Relaxed structures from a DFT study of an adatom of Sn on free-standing monolayer 2H-MoTe2

They can include metastable forms and reference structures, such as a clean host or a free molecule. Learned potentials proposed many of the starting structures, and made any amorphous part.

A slab (Mo36SnTe72, charge -2), relaxed in HSE06:
109
Lattice="21.0747 0 0 -10.5374 18.2512 0 0 0 20" pbc="T T F"
Te 17.583 2.101 6.938
Te -0.02 2.037 7.05
Te 3.489 2.011 7.114
Te 7.029 2.013 7.088
Te 10.562 2.015 7.106
Te 14.09 2.029 7.098
Te 15.801 5.036 7.147
Te 1.754 5.066 7.081
Te 5.269 5.058 7.093
Te 8.786 5.058 7.102
Te 12.301 5.065 7.088
Te -3.513 8.098 7.099
Te -0.009 8.108 7.102
Te 3.507 8.103 7.11
Te 7.029 8.105 7.101
Te 10.548 8.103 7.113
Te 14.06 8.108 7.111
Te -5.265 11.141 7.115
Te -1.761 11.14 7.115
Te 1.749 11.142 7.1
Te 5.266 11.146 7.121
Te 8.797 11.147 7.129
Te 12.303 11.142 7.11
Te -7.037 14.191 7.133
Te -3.513 14.182 7.099
Te 0.005 14.186 7.113
Te 3.505 14.173 7.088
Te 7.028 14.165 7.102
Te 10.544 14.171 7.086
Te -8.798 17.223 7.085
Te -5.27 17.221 7.094
Te -1.752 17.223 7.099
Te 1.778 17.227 7.088
Te -1.755 5.044 7.152
Te 5.319 17.221 7.159
Te 8.715 17.254 7.23
Mo 14.035 0.011 8.877
Mo 0.068 0.092 8.876
Mo 17.487 0.327 8.898
Mo 15.894 2.946 8.877
Mo 19.292 2.93 8.887
Mo 5.279 3.032 8.873
Mo 8.784 3.023 8.878
Mo 1.709 3.051 8.867
Mo 12.317 3.057 8.882
Mo -3.523 6.1 8.902
Mo 0.038 6.093 8.889
Mo 3.51 6.061 8.88
Mo 7.024 6.076 8.882
Mo 10.549 6.065 8.887
Mo 14.018 6.088 8.893
Mo -5.251 9.113 8.901
Mo -1.768 9.109 8.897
Mo 1.743 9.123 8.891
Mo 5.272 9.105 8.891
Mo 8.785 9.102 8.896
Mo 12.306 9.121 8.899
Mo 14.053 12.144 8.901
Mo -3.513 12.166 8.896
Mo 0.001 12.15 8.893
Mo 3.483 12.16 8.894
Mo 7.027 12.156 8.902
Mo 10.576 12.168 8.906
Mo 5.26 15.094 8.897
Mo 8.804 15.054 8.914
Mo -5.251 15.205 8.891
Mo -1.764 15.197 8.887
Mo 1.772 15.204 8.886
Mo 12.252 15.204 8.899
Mo -7.031 18.21 8.88
Mo -3.514 18.243 8.88
Mo 0.013 18.226 8.88
Te 8.719 17.282 10.543
Te 3.491 2.018 10.639
Te -1.743 5.03 10.629
Te 15.8 5.022 10.644
Te 5.303 17.233 10.617
Te -0.021 2.009 10.744
Te 7.025 2.016 10.665
Te 10.56 2.014 10.653
Te 14.075 2.016 10.685
Te 1.758 5.052 10.68
Te 5.267 5.051 10.664
Te 8.782 5.051 10.663
Te 12.295 5.057 10.687
Te -3.51 8.099 10.703
Te -0.003 8.102 10.684
Te 3.506 8.091 10.665
Te 7.025 8.094 10.679
Te 10.545 8.093 10.675
Te 14.059 8.101 10.686
Te -5.261 11.143 10.685
Te -1.758 11.144 10.677
Te 1.748 11.139 10.685
Te 5.258 11.137 10.67
Te 8.794 11.137 10.675
Te 12.307 11.136 10.695
Te -7.031 14.197 10.662
Te -3.509 14.19 10.685
Te 0.005 14.192 10.665
Te 3.495 14.175 10.699
Te 7.014 14.159 10.711
Te 10.557 14.168 10.732
Te -8.801 17.246 10.683
Te -5.269 17.233 10.673
Te -1.752 17.231 10.664
Te 1.778 17.237 10.675
Te 17.639 2.024 10.944
Sn 18.871 0.279 13.062

A slab (Mo36SnTe72, charge -2), relaxed in HSE06:
109
Lattice="21.0747 0 0 -10.5374 18.2512 0 0 0 20" pbc="T T F"
Te 7.019 2.023 7.046
Te 10.541 2.023 7.042
Te -0.013 2.061 6.954
Te 17.579 2.05 6.984
Te 5.266 5.072 7.042
Te 12.299 5.071 7.043
Te 15.81 5.069 7.045
Te 7.023 14.188 7.041
Te 10.541 14.19 7.047
Te -5.272 17.231 7.044
Te 1.758 17.229 7.043
Te 5.273 17.234 7.038
Te 3.493 2.03 7.054
Te 14.072 2.024 7.058
Te -1.753 5.046 7.098
Te 1.758 5.058 7.062
Te 8.782 5.069 7.055
Te -3.503 8.111 7.055
Te -0.002 8.108 7.053
Te 3.507 8.115 7.065
Te 7.023 8.116 7.056
Te 10.54 8.117 7.055
Te 14.058 8.115 7.065
Te -5.264 11.155 7.06
Te -1.754 11.151 7.07
Te 1.755 11.152 7.062
Te 5.267 11.155 7.062
Te 8.78 11.163 7.078
Te 12.298 11.158 7.065
Te -7.026 14.199 7.07
Te -3.51 14.191 7.057
Te 0.001 14.19 7.054
Te 3.52 14.198 7.075
Te -8.787 17.239 7.056
Te -1.756 17.23 7.056
Te 8.797 17.259 7.138
Mo 3.525 -0.002 8.829
Mo 10.545 -0.002 8.832
Mo 17.493 0.117 8.822
Mo 0.067 0.174 8.831
Mo 19.328 2.937 8.841
Mo 1.701 3.008 8.811
Mo 8.783 3.032 8.83
Mo 12.29 3.047 8.825
Mo 15.856 3.039 8.813
Mo 5.27 3.053 8.828
Mo 0.023 6.1 8.847
Mo 3.525 6.081 8.837
Mo 7.02 6.084 8.836
Mo 10.545 6.086 8.834
Mo 14.049 6.076 8.834
Mo 17.537 6.097 8.844
Mo -5.253 9.13 8.847
Mo -1.75 9.119 8.85
Mo 1.742 9.127 8.848
Mo 5.271 9.127 8.846
Mo 8.781 9.116 8.845
Mo 12.293 9.125 8.845
Mo -7.014 12.163 8.85
Mo -3.514 12.17 8.849
Mo 0.005 12.172 8.849
Mo 3.509 12.158 8.849
Mo -5.256 15.213 8.844
Mo -1.753 15.2 8.842
Mo 1.743 15.213 8.842
Mo 5.298 15.204 8.846
Mo 12.275 15.185 8.848
Mo -3.518 18.246 8.833
Mo 3.51 18.231 8.828
Mo 7.006 12.182 8.852
Mo 10.551 12.179 8.852
Mo 8.775 15.103 8.851
Te 8.792 17.29 10.546
Te 3.495 2.031 10.611
Te 7.016 2.026 10.614
Te 10.545 2.027 10.616
Te 14.072 2.028 10.597
Te -1.756 5.032 10.584
Te 1.758 5.036 10.614
Te 15.809 5.049 10.624
Te 5.268 5.064 10.625
Te 8.783 5.064 10.613
Te 12.298 5.062 10.62
Te -3.508 8.105 10.639
Te 0 8.104 10.645
Te 3.507 8.104 10.625
Te 7.024 8.105 10.629
Te 10.54 8.106 10.629
Te 14.057 8.103 10.62
Te 5.264 11.15 10.637
Te -5.263 11.152 10.638
Te -1.754 11.153 10.63
Te 1.754 11.151 10.637
Te 8.78 11.155 10.623
Te 12.3 11.151 10.634
Te -7.022 14.203 10.627
Te -3.508 14.198 10.634
Te 0 14.197 10.636
Te 3.517 14.204 10.618
Te -5.275 17.245 10.628
Te -1.755 17.24 10.615
Te 1.761 17.243 10.626
Te -8.795 17.261 10.615
Te 5.282 17.257 10.624
Te 17.601 1.996 10.73
Te 7.017 14.191 10.664
Te 10.544 14.19 10.66
Te -0.059 1.984 10.793
Sn 19.506 0.272 13.046

A slab (Mo36SnTe72, charge -1, net moment 1 μB), relaxed in HSE06:
109
Lattice="21.0747 0 0 -10.5374 18.2512 0 0 0 20" pbc="T T F"
Te 17.556 2.139 6.82
Te 3.496 2.037 6.911
Te 7.022 2.038 6.893
Te 10.546 2.034 6.905
Te 14.067 2.041 6.906
Te -0.02 2.058 6.893
Te -1.76 5.108 6.911
Te 1.747 5.09 6.89
Te 5.262 5.08 6.898
Te 8.778 5.078 6.902
Te 12.292 5.084 6.893
Te 15.796 5.109 6.905
Te -3.522 8.14 6.895
Te -0.014 8.133 6.898
Te 3.499 8.12 6.904
Te 7.018 8.122 6.897
Te 10.535 8.12 6.9
Te 14.045 8.134 6.902
Te -5.275 11.172 6.9
Te -1.77 11.171 6.903
Te 1.733 11.155 6.894
Te 5.246 11.155 6.906
Te 8.781 11.163 6.915
Te 12.296 11.16 6.894
Te -7.037 14.213 6.918
Te -3.521 14.21 6.895
Te -0.009 14.208 6.909
Te 3.475 14.175 6.871
Te 7.014 14.175 6.889
Te 10.554 14.184 6.866
Te -8.785 17.245 6.877
Te -5.272 17.249 6.897
Te -1.758 17.248 6.9
Te 1.765 17.242 6.892
Te 5.304 17.223 6.954
Te 8.749 17.241 6.972
Mo 0.056 0.041 8.675
Mo 7.02 0.016 8.684
Mo 14.031 0.013 8.683
Mo 17.542 0.242 8.677
Mo 8.776 3.047 8.683
Mo 1.73 3.075 8.681
Mo 5.27 3.052 8.682
Mo 12.304 3.066 8.684
Mo 15.831 3.079 8.686
Mo 19.288 3.071 8.688
Mo -3.523 6.128 8.689
Mo 0.007 6.115 8.687
Mo 3.501 6.088 8.684
Mo 7.018 6.095 8.684
Mo 10.54 6.091 8.685
Mo 14.032 6.109 8.687
Mo -5.27 9.148 8.689
Mo -1.771 9.143 8.689
Mo 1.737 9.138 8.688
Mo 5.259 9.125 8.686
Mo 8.778 9.122 8.686
Mo 12.289 9.141 8.688
Mo -3.524 12.189 8.689
Mo -0.012 12.171 8.688
Mo 3.47 12.165 8.688
Mo 7.003 12.161 8.688
Mo 10.565 12.184 8.687
Mo 14.042 12.169 8.689
Mo 5.213 15.101 8.689
Mo 8.811 15.09 8.684
Mo -5.264 15.228 8.688
Mo -1.774 15.222 8.687
Mo 1.759 15.218 8.687
Mo 12.26 15.233 8.688
Mo -7.036 18.241 8.682
Mo 0.006 18.248 8.684
Te 8.746 17.247 10.345
Te 5.302 17.231 10.415
Te -0.016 2.048 10.475
Te 3.497 2.038 10.454
Te 7.021 2.039 10.472
Te 10.545 2.035 10.462
Te 14.064 2.04 10.463
Te -1.758 5.105 10.466
Te 1.749 5.086 10.479
Te 5.262 5.077 10.469
Te 8.777 5.077 10.466
Te 12.29 5.082 10.478
Te 15.794 5.106 10.47
Te -3.522 8.139 10.484
Te -0.013 8.132 10.478
Te 3.5 8.117 10.469
Te 7.018 8.119 10.474
Te 10.534 8.118 10.472
Te 14.044 8.133 10.474
Te -5.275 11.173 10.479
Te -1.77 11.171 10.475
Te 1.733 11.154 10.483
Te 5.246 11.154 10.469
Te 8.781 11.16 10.459
Te 12.294 11.159 10.483
Te -7.038 14.215 10.46
Te -3.521 14.212 10.481
Te -0.009 14.21 10.466
Te 3.474 14.176 10.506
Te 7.016 14.175 10.487
Te 10.55 14.185 10.512
Te 1.765 17.245 10.478
Te -8.793 17.253 10.492
Te -5.273 17.253 10.473
Te -1.759 17.251 10.47
Te 17.558 2.127 10.552
Sn 9.036 17.343 13.18

A slab (Mo36SnTe72, charge +2), relaxed in rev-vdW-DF2:
109
Lattice="21.2289 0 0 -10.6145 18.3848 0 0 0 20" pbc="T T F"
Te 0.008 2.021 7.233
Te 3.542 2.038 7.206
Te 7.078 2.045 7.181
Te 10.611 2.045 7.181
Te 14.148 2.038 7.206
Te 17.682 2.021 7.233
Te -1.77 5.084 7.212
Te 1.772 5.103 7.19
Te 5.31 5.105 7.186
Te 8.845 5.104 7.181
Te 12.38 5.105 7.185
Te 15.918 5.103 7.19
Te -3.542 8.169 7.193
Te 0.003 8.169 7.193
Te 3.543 8.171 7.19
Te 7.083 8.17 7.206
Te 10.607 8.17 7.206
Te 14.147 8.171 7.191
Te -5.327 11.247 7.212
Te -1.77 11.24 7.193
Te 1.789 11.247 7.211
Te 5.33 11.239 7.233
Te 8.845 11.228 7.227
Te 12.36 11.239 7.233
Te -7.091 14.318 7.234
Te -3.541 14.305 7.19
Te 0.002 14.305 7.19
Te 3.553 14.318 7.233
Te -8.839 17.367 7.227
Te -5.31 17.37 7.206
Te -1.77 17.368 7.185
Te 1.771 17.37 7.206
Te 5.301 17.367 7.227
Te 7.104 14.315 7.348
Te 10.587 14.315 7.349
Te 8.845 17.332 7.349
Mo 3.544 0.004 9.039
Mo 7.082 0.009 9.002
Mo 10.608 0.009 9.002
Mo 14.146 0.004 9.038
Mo 19.459 3.039 9.039
Mo 1.782 3.074 9.02
Mo 5.318 3.066 9.002
Mo 8.845 3.064 8.995
Mo 12.372 3.066 9.002
Mo 15.908 3.074 9.02
Mo 0.007 6.123 9.007
Mo 3.542 6.126 9.001
Mo 7.08 6.118 9.002
Mo 10.61 6.118 9.002
Mo 14.148 6.126 9.002
Mo 17.683 6.124 9.007
Mo -1.77 9.193 9.002
Mo 1.777 9.189 9.007
Mo 5.305 9.175 9.02
Mo 8.845 9.185 9.038
Mo 12.385 9.176 9.02
Mo 15.913 9.189 9.007
Mo -3.54 12.266 9.007
Mo 0.001 12.266 9.007
Mo 3.559 12.269 9.038
Mo 14.131 12.269 9.039
Mo -5.292 15.328 9.02
Mo -1.77 15.326 9.001
Mo 1.753 15.328 9.02
Mo 0.067 0.002 9.081
Mo 17.623 0.002 9.081
Mo 7.108 12.198 9.08
Mo 10.582 12.198 9.081
Mo -8.812 15.378 9.081
Mo 5.273 15.378 9.08
Mo 8.845 15.32 9.211
Te 7.085 2.049 10.815
Te 10.604 2.049 10.815
Te 3.563 2.066 10.83
Te 14.126 2.066 10.83
Te -1.769 5.116 10.822
Te 1.779 5.123 10.825
Te 5.311 5.105 10.815
Te 8.845 5.096 10.815
Te 12.379 5.105 10.815
Te 15.911 5.123 10.825
Te 7.069 8.137 10.83
Te 10.621 8.137 10.83
Te -3.537 8.172 10.815
Te -0.001 8.172 10.815
Te 3.529 8.155 10.825
Te 14.161 8.155 10.825
Te -5.3 11.231 10.822
Te -1.769 11.234 10.815
Te 1.761 11.231 10.822
Te -3.52 14.301 10.825
Te -0.019 14.301 10.824
Te -5.275 17.375 10.83
Te -1.769 17.369 10.814
Te 1.736 17.375 10.83
Te 0.034 2.09 10.856
Te 17.656 2.09 10.856
Te 5.284 11.182 10.855
Te 8.845 11.161 10.909
Te 12.406 11.182 10.856
Te 6.939 14.22 10.886
Te 10.751 14.221 10.886
Te -7.019 14.306 10.856
Te 3.48 14.306 10.855
Te -8.782 17.4 10.91
Te 5.243 17.401 10.909
Te 8.845 17.521 10.885
Sn 8.844 15.321 12.819

A slab (Mo36SnTe72, charge +1, net moment 1 μB), relaxed in rev-vdW-DF2:
109
Lattice="21.2289 0 0 -10.6145 18.3848 0 0 0 20" pbc="T T F"
Te 0 2.049 7.019
Te 3.546 2.046 7.031
Te 7.078 2.043 7.032
Te 10.615 2.044 7.023
Te 14.151 2.043 7.032
Te 17.684 2.046 7.031
Te -1.773 5.103 7.03
Te 1.774 5.103 7.03
Te 5.311 5.106 7.022
Te 8.847 5.105 7.02
Te 12.383 5.105 7.02
Te 15.918 5.106 7.022
Te -3.538 8.17 7.022
Te 0 8.168 7.022
Te 3.539 8.17 7.022
Te 7.076 8.167 7.02
Te 10.615 8.166 7.016
Te 14.153 8.167 7.02
Te -5.307 11.233 7.022
Te -1.77 11.238 7.026
Te 1.771 11.238 7.026
Te 5.307 11.233 7.021
Te 8.845 11.228 7.027
Te 12.385 11.228 7.027
Te -7.078 14.294 7.034
Te -3.545 14.306 7.038
Te 0 14.304 7.028
Te 3.546 14.306 7.037
Te 7.079 14.294 7.034
Te 10.615 14.28 7.01
Te -5.305 17.373 7.035
Te -1.768 17.366 7.028
Te 1.768 17.366 7.028
Te 5.306 17.373 7.035
Te -8.837 17.361 7.07
Te 8.837 17.361 7.07
Mo 0 0.043 8.848
Mo 7.082 0 8.846
Mo 10.615 0.005 8.839
Mo 14.148 0 8.846
Mo 1.77 3.055 8.842
Mo 5.31 3.072 8.844
Mo 8.85 3.066 8.837
Mo 12.38 3.066 8.836
Mo 15.92 3.072 8.844
Mo 19.459 3.055 8.841
Mo 0 6.125 8.835
Mo 3.546 6.127 8.835
Mo 7.079 6.126 8.832
Mo 10.615 6.128 8.831
Mo 14.151 6.126 8.832
Mo 17.684 6.127 8.835
Mo -5.308 9.191 8.833
Mo -1.769 9.19 8.833
Mo 1.769 9.19 8.833
Mo 5.309 9.191 8.833
Mo 8.848 9.183 8.831
Mo 12.381 9.183 8.831
Mo -7.073 12.248 8.839
Mo 7.073 12.248 8.839
Mo -3.544 12.254 8.838
Mo 0 12.26 8.836
Mo 3.545 12.254 8.837
Mo 10.615 12.252 8.839
Mo -5.321 15.335 8.849
Mo -1.768 15.326 8.841
Mo 1.768 15.326 8.841
Mo 5.322 15.335 8.849
Mo 8.872 15.271 8.847
Mo 12.358 15.271 8.847
Mo 3.57 0.028 8.861
Mo 17.66 0.028 8.861
Te -1.773 5.112 10.645
Te 1.774 5.112 10.645
Te 8.849 5.11 10.645
Te 12.381 5.11 10.645
Te -3.538 8.172 10.644
Te 0 8.171 10.645
Te 3.539 8.172 10.644
Te 7.077 8.168 10.643
Te 10.615 8.164 10.645
Te 14.152 8.168 10.643
Te -1.769 11.234 10.645
Te 1.769 11.234 10.645
Te 8.844 11.217 10.645
Te 12.386 11.217 10.645
Te -3.539 14.299 10.647
Te 3.54 14.299 10.647
Te -8.835 17.34 10.611
Te 8.836 17.34 10.611
Te 10.615 2.047 10.65
Te 0 2.067 10.668
Te 3.553 2.07 10.667
Te 7.086 2.05 10.651
Te 14.144 2.05 10.651
Te 17.677 2.07 10.667
Te 5.315 5.117 10.651
Te 15.915 5.117 10.651
Te -5.305 11.226 10.651
Te 5.305 11.226 10.651
Te -7.074 14.279 10.655
Te 0 14.298 10.651
Te 7.075 14.279 10.655
Te 10.615 14.263 10.68
Te -5.283 17.369 10.667
Te -1.76 17.365 10.655
Te 1.761 17.365 10.654
Te 5.283 17.369 10.667
Sn 10.615 17.536 12.99

A slab (Mo36SnTe72, net moment 2 μB), relaxed in rev-vdW-DF2:
109
Lattice="21.2289 0 0 -10.6145 18.3848 0 0 0 20" pbc="T T F"
Te 3.538 2.043 6.835
Te 7.077 2.043 6.826
Te 10.614 2.042 6.826
Te 14.154 2.042 6.833
Te 0.005 2.057 6.806
Te 17.687 2.057 6.805
Te -1.768 5.105 6.838
Te 1.771 5.112 6.826
Te 5.308 5.108 6.826
Te 8.846 5.107 6.83
Te 12.384 5.108 6.825
Te 15.921 5.112 6.825
Te -3.537 8.172 6.83
Te 0 8.172 6.83
Te 3.537 8.172 6.833
Te 7.076 8.171 6.826
Te 10.616 8.17 6.826
Te 14.154 8.172 6.832
Te -5.306 11.236 6.83
Te -1.769 11.236 6.836
Te 1.768 11.236 6.83
Te 5.305 11.232 6.825
Te 8.846 11.236 6.834
Te 12.387 11.232 6.825
Te -7.079 14.301 6.839
Te -3.538 14.299 6.83
Te -0.001 14.299 6.83
Te 3.54 14.3 6.839
Te 7.067 14.289 6.805
Te 10.624 14.289 6.805
Te -8.832 17.361 6.806
Te -5.303 17.363 6.826
Te -1.769 17.362 6.833
Te 1.765 17.363 6.825
Te 5.293 17.36 6.804
Te 8.845 17.364 6.855
Mo 0.055 0.032 8.618
Mo 7.074 0.003 8.639
Mo 10.617 0.002 8.638
Mo 17.635 0.032 8.617
Mo 19.46 3.043 8.635
Mo 1.759 3.071 8.635
Mo 5.313 3.067 8.637
Mo 8.846 3.061 8.637
Mo 12.379 3.067 8.636
Mo 15.933 3.071 8.634
Mo 0.008 6.131 8.64
Mo 3.54 6.126 8.639
Mo 7.074 6.13 8.638
Mo 10.618 6.13 8.637
Mo 14.152 6.125 8.638
Mo 17.684 6.131 8.64
Mo -5.304 9.195 8.641
Mo -1.769 9.19 8.642
Mo 1.766 9.195 8.641
Mo 5.311 9.193 8.639
Mo 8.846 9.186 8.636
Mo 12.381 9.193 8.639
Mo 3.54 12.249 8.64
Mo 14.151 12.25 8.64
Mo -3.541 12.259 8.642
Mo 0.003 12.259 8.642
Mo 7.066 12.263 8.634
Mo 10.626 12.263 8.634
Mo -5.302 15.326 8.641
Mo -1.769 15.317 8.641
Mo 1.764 15.326 8.64
Mo 5.326 15.332 8.635
Mo 8.845 15.257 8.618
Mo 12.364 15.332 8.636
Mo -7.077 18.373 8.635
Mo 3.538 18.372 8.634
Te 8.845 17.364 10.34
Te 3.537 2.043 10.438
Te 7.077 2.044 10.45
Te 10.615 2.044 10.449
Te 14.154 2.042 10.437
Te -1.769 5.099 10.439
Te 5.309 5.107 10.45
Te 8.846 5.107 10.445
Te 12.383 5.106 10.449
Te 3.54 8.171 10.447
Te 7.078 8.171 10.449
Te 10.614 8.17 10.449
Te 14.152 8.17 10.446
Te -1.769 11.236 10.449
Te 8.846 11.237 10.437
Te -7.084 14.304 10.44
Te 3.546 14.304 10.439
Te -1.769 17.365 10.447
Te 0.004 2.043 10.457
Te 17.687 2.043 10.456
Te 1.772 5.107 10.451
Te 15.92 5.107 10.45
Te -3.538 8.17 10.452
Te 0.001 8.17 10.453
Te -5.308 11.236 10.453
Te 1.771 11.236 10.453
Te 5.309 11.234 10.451
Te 12.382 11.234 10.451
Te -3.539 14.3 10.453
Te 0.001 14.3 10.453
Te 7.078 14.296 10.457
Te 10.612 14.296 10.457
Te -8.845 17.367 10.457
Te -5.307 17.366 10.452
Te 1.769 17.366 10.451
Te 5.306 17.367 10.457
Sn 8.838 17.364 13.196

A slab (Mo36SnTe72, charge -1, net moment 3 μB), relaxed in r2SCAN+rVV10:
109
Lattice="21.2375 0 0 -10.6187 18.3922 0 0 0 20" pbc="T T F"
Te 0.003 2.06 6.836
Te 17.692 2.057 6.835
Te 7.067 14.296 6.836
Te 10.626 14.297 6.837
Te -8.838 17.369 6.838
Te 5.295 17.369 6.835
Te 3.537 2.047 6.859
Te 7.078 2.045 6.851
Te 10.617 2.045 6.851
Te 14.157 2.045 6.858
Te -1.772 5.108 6.863
Te 1.769 5.116 6.851
Te 5.308 5.112 6.851
Te 8.847 5.11 6.854
Te 12.387 5.111 6.851
Te 15.926 5.115 6.851
Te -3.54 8.176 6.854
Te -0.002 8.177 6.855
Te 3.536 8.177 6.855
Te 7.076 8.175 6.851
Te 10.618 8.175 6.85
Te 14.158 8.176 6.856
Te -5.309 11.241 6.855
Te -1.771 11.241 6.859
Te 1.767 11.241 6.855
Te 5.303 11.237 6.85
Te 8.845 11.242 6.858
Te 12.39 11.238 6.853
Te -7.082 14.307 6.861
Te -3.54 14.305 6.855
Te -0.001 14.306 6.854
Te 3.54 14.308 6.863
Te -5.307 17.371 6.853
Te -1.771 17.371 6.856
Te 1.764 17.37 6.851
Te 8.848 17.372 6.888
Mo 0.051 0.037 8.633
Mo 7.078 0.004 8.645
Mo 10.619 0.004 8.645
Mo 17.641 0.033 8.632
Mo 19.464 3.049 8.645
Mo 1.76 3.077 8.643
Mo 5.313 3.069 8.643
Mo 8.848 3.064 8.644
Mo 12.383 3.069 8.643
Mo 15.935 3.073 8.642
Mo 0.004 6.135 8.647
Mo 3.538 6.133 8.645
Mo 7.076 6.133 8.644
Mo 10.619 6.133 8.644
Mo 14.156 6.129 8.645
Mo 17.691 6.135 8.647
Mo -5.307 9.198 8.647
Mo -1.772 9.194 8.648
Mo 1.766 9.199 8.647
Mo 5.307 9.197 8.645
Mo 8.848 9.192 8.643
Mo 12.385 9.196 8.645
Mo -7.079 12.258 8.647
Mo -3.542 12.264 8.648
Mo 0.001 12.265 8.648
Mo 3.539 12.257 8.647
Mo 7.065 12.266 8.643
Mo 10.624 12.266 8.643
Mo -5.306 15.329 8.647
Mo -1.77 15.325 8.647
Mo 1.763 15.332 8.647
Mo 5.322 15.339 8.645
Mo 8.843 15.265 8.633
Mo 12.376 15.335 8.644
Mo -7.08 18.386 8.643
Mo 3.537 18.383 8.642
Te 8.847 17.372 10.335
Te 3.537 2.047 10.429
Te 7.078 2.046 10.438
Te 10.617 2.046 10.437
Te 14.157 2.045 10.428
Te 17.69 2.048 10.448
Te 0.004 2.052 10.448
Te -1.772 5.105 10.431
Te 1.771 5.114 10.44
Te 5.309 5.111 10.437
Te 8.848 5.11 10.433
Te 12.386 5.11 10.437
Te 15.925 5.111 10.439
Te -3.541 8.175 10.442
Te -0.001 8.176 10.441
Te 3.538 8.176 10.437
Te 7.078 8.175 10.436
Te 10.617 8.175 10.437
Te 14.156 8.175 10.435
Te -5.311 11.241 10.44
Te -1.771 11.241 10.438
Te 1.769 11.241 10.441
Te 5.307 11.238 10.44
Te 8.845 11.241 10.428
Te 12.387 11.239 10.438
Te -7.085 14.309 10.432
Te -3.541 14.306 10.441
Te -0.001 14.307 10.441
Te 3.543 14.31 10.43
Te 7.075 14.299 10.447
Te 10.618 14.3 10.446
Te -8.844 17.374 10.446
Te -5.309 17.373 10.438
Te -1.771 17.373 10.435
Te 1.766 17.373 10.439
Te 5.302 17.375 10.448
Sn 8.817 17.381 13.165

A slab (Mo36SnTe72, charge -1, net moment 1 μB), relaxed in rev-vdW-DF2:
109
Lattice="21.2289 0 0 -10.6145 18.3848 0 0 0 20" pbc="T T F"
Te 7.073 14.29 6.942
Te 0.008 2.05 7.003
Te 3.542 2.043 7.028
Te 7.084 2.044 7.012
Te 10.626 2.043 7.009
Te 14.173 2.039 7.024
Te 17.699 2.054 6.978
Te -1.761 5.102 7.034
Te 1.777 5.11 7.017
Te 5.315 5.11 7.015
Te 8.856 5.11 7.016
Te 12.397 5.113 7.004
Te 15.934 5.113 7.01
Te -3.525 8.175 7.015
Te 0.008 8.174 7.021
Te 3.544 8.176 7.022
Te 7.085 8.175 7.006
Te 10.627 8.177 7.008
Te 14.168 8.175 7.019
Te -5.292 11.238 7.016
Te -1.758 11.238 7.026
Te 1.779 11.243 7.016
Te 5.32 11.241 7.017
Te 8.85 11.246 7.019
Te 12.399 11.238 7.006
Te -7.069 14.303 7.028
Te -3.526 14.3 7.018
Te 0.015 14.3 7.021
Te 3.56 14.31 7.042
Te 10.628 14.297 7.001
Te 5.313 17.348 7
Te -8.829 17.369 7
Te -5.296 17.364 7.017
Te -1.759 17.362 7.022
Te 1.775 17.367 7.003
Te 8.85 17.355 7.069
Mo 0.073 0.041 8.823
Mo 7.084 0.007 8.826
Mo 10.629 0.003 8.823
Mo 17.636 0.055 8.812
Mo 19.462 3.035 8.826
Mo 1.763 3.072 8.829
Mo 5.322 3.07 8.825
Mo 8.854 3.062 8.82
Mo 12.387 3.078 8.815
Mo 15.961 3.073 8.817
Mo -3.538 6.14 8.827
Mo 0.017 6.133 8.83
Mo 3.547 6.128 8.826
Mo 7.084 6.136 8.82
Mo 10.632 6.135 8.818
Mo 14.162 6.126 8.821
Mo -5.288 9.197 8.827
Mo -1.762 9.191 8.831
Mo 1.773 9.202 8.829
Mo 5.325 9.192 8.822
Mo 8.853 9.187 8.816
Mo 12.393 9.2 8.82
Mo -7.064 12.248 8.825
Mo 3.548 12.245 8.828
Mo -3.531 12.262 8.831
Mo 0.014 12.258 8.832
Mo 7.08 12.304 8.81
Mo 10.638 12.258 8.816
Mo 8.794 15.218 8.803
Mo -8.843 15.344 8.825
Mo -5.289 15.323 8.829
Mo -1.759 15.316 8.83
Mo 1.766 15.345 8.83
Mo 5.401 15.309 8.826
Mo -7.068 18.374 8.828
Mo 3.538 18.364 8.808
Te 3.546 2.045 10.627
Te 7.089 2.048 10.636
Te 10.629 2.048 10.629
Te 14.167 2.041 10.611
Te -1.764 5.099 10.625
Te 1.78 5.111 10.641
Te 5.321 5.112 10.634
Te 8.858 5.111 10.624
Te 12.395 5.109 10.632
Te 15.93 5.107 10.637
Te -3.529 8.173 10.643
Te 0.01 8.173 10.64
Te 3.551 8.178 10.63
Te 7.09 8.176 10.633
Te 10.624 8.177 10.628
Te 14.162 8.172 10.626
Te -5.297 11.236 10.64
Te -1.76 11.237 10.638
Te 1.784 11.241 10.645
Te 5.331 11.245 10.629
Te 8.85 11.246 10.616
Te 12.39 11.237 10.635
Te -7.073 14.301 10.626
Te -3.527 14.301 10.642
Te 0.015 14.303 10.642
Te 3.569 14.312 10.612
Te 10.611 14.298 10.625
Te 8.833 17.344 10.557
Te -5.293 17.366 10.638
Te -1.755 17.368 10.631
Te 1.78 17.374 10.645
Te 0.007 2.049 10.656
Te 17.696 2.035 10.663
Te 7.094 14.325 10.715
Te -8.826 17.366 10.652
Te 5.347 17.354 10.686
Sn 7.479 17.203 13.058
